Relaxed structures: P-3m1 NiTe2(0001) on Im-3m W(111)

4 cells of NiTe2(0001) on 3 of W(111), with [2-1-10] along [1-21]; the film is strained by +0.5% and +0.5% in the plane and −0.7% along its normal. The learned potential PET-MAD placed the film on the substrate, for up to three pairs of terminations. DFT then relaxed up to 6 Å on each side of the interface, with the rest of the substrate held and the rest of the film rigid, and the same atoms of each slab alone.

The interface (12 Ni, 24 Te and 39 W atoms), relaxed in r2SCAN+rVV10:
75
Lattice="0 7.7376 0 -6.7009 -3.8688 0 0 0 40.32" pbc="T T F"
W -4.463 -0.004 7.2
W -6.696 3.865 7.2
W -2.229 3.865 7.2
W -6.694 1.286 7.931
W -2.227 1.286 7.931
W -4.461 5.154 7.931
W -6.697 -1.295 8.718
W -4.463 2.573 8.718
W -2.229 6.442 8.718
W -4.463 -0.002 9.688
W -6.697 3.867 9.688
W -2.23 3.867 9.688
W -6.698 1.288 10.603
W -2.231 1.288 10.603
W -4.464 5.157 10.603
W -6.699 -1.29 11.514
W -4.465 2.579 11.514
W -2.232 6.447 11.514
W -4.467 0 12.436
W 0 0 12.436
W -2.234 3.869 12.436
W -4.463 -2.576 13.365
W -2.237 1.291 13.366
W 0 5.153 13.368
W -4.461 2.573 14.241
W -6.697 -1.285 14.255
W -2.241 -1.292 14.254
W -6.699 3.866 15.129
W -4.47 -0.002 15.217
W -2.23 3.866 15.184
W -4.479 -2.585 16.093
W -6.698 1.298 16.097
W -2.224 1.283 16.1
W -4.462 2.563 16.948
W -6.689 -1.305 16.986
W -2.238 -1.272 16.97
W -6.668 3.842 17.686
W -2.249 3.896 17.766
W -4.477 0 17.898
Te -3.747 2.249 19.641
Te -0.16 3.762 19.58
Te -3.276 5.829 19.585
Te -0.385 0.212 20.268
Ni -4.86 0.355 21.28
Ni -1.358 2.19 21.348
Ni -4.812 4.046 21.314
Ni -1.524 6.133 21.469
Te -2.548 4.099 22.507
Te -5.742 -1.654 22.555
Te -2.713 0.394 22.625
Te -6.016 2.132 22.669
Te -3.735 -1.665 25.242
Te -0.385 0.27 25.242
Te -3.735 2.204 25.242
Te -0.385 4.138 25.242
Ni -4.852 0.27 26.536
Ni -1.502 2.204 26.536
Ni -4.852 4.138 26.536
Ni -1.502 6.073 26.536
Te -5.969 -1.665 27.829
Te -2.618 0.27 27.829
Te -5.969 2.204 27.829
Te -2.618 4.139 27.829
Te -3.736 -1.67 30.549
Te -0.386 0.265 30.549
Te -3.736 2.199 30.549
Te -0.386 4.133 30.549
Ni -4.852 0.265 31.819
Ni -1.502 2.199 31.819
Ni -4.852 4.134 31.819
Ni -1.502 6.068 31.819
Te -5.97 -1.668 33.134
Te -2.62 0.266 33.134
Te -5.97 2.201 33.134
Te -2.62 4.135 33.134

The strained slab of P-3m1 NiTe2(0001) alone (12 Ni and 24 Te atoms), relaxed in r2SCAN+rVV10:
36
Lattice="0 7.7376 0 -6.7009 -3.8688 0 0 0 26.88" pbc="T T F"
Te -3.697 -1.674 6.841
Te -0.347 0.26 6.841
Te -3.697 2.195 6.841
Te -0.347 4.129 6.841
Ni -4.814 0.258 8.156
Ni -1.464 2.193 8.156
Ni -4.814 4.127 8.156
Ni -1.464 6.061 8.156
Te -5.932 -1.675 9.428
Te -2.582 0.259 9.428
Te -5.932 2.194 9.428
Te -2.582 4.128 9.428
Te -3.692 -1.669 12.147
Te -0.342 0.265 12.147
Te -3.692 2.2 12.147
Te -0.342 4.134 12.147
Ni -4.809 0.265 13.441
Ni -1.459 2.2 13.441
Ni -4.809 4.134 13.441
Ni -1.459 6.068 13.441
Te -5.926 -1.669 14.735
Te -2.576 0.265 14.735
Te -5.926 2.2 14.735
Te -2.576 4.134 14.735
Te -3.693 -1.674 17.454
Te -0.343 0.26 17.454
Te -3.693 2.194 17.454
Te -0.343 4.129 17.454
Ni -4.809 0.26 18.724
Ni -1.459 2.194 18.724
Ni -4.809 4.129 18.724
Ni -1.459 6.063 18.724
Te -5.927 -1.673 20.039
Te -2.577 0.261 20.039
Te -5.927 2.196 20.039
Te -2.577 4.13 20.039
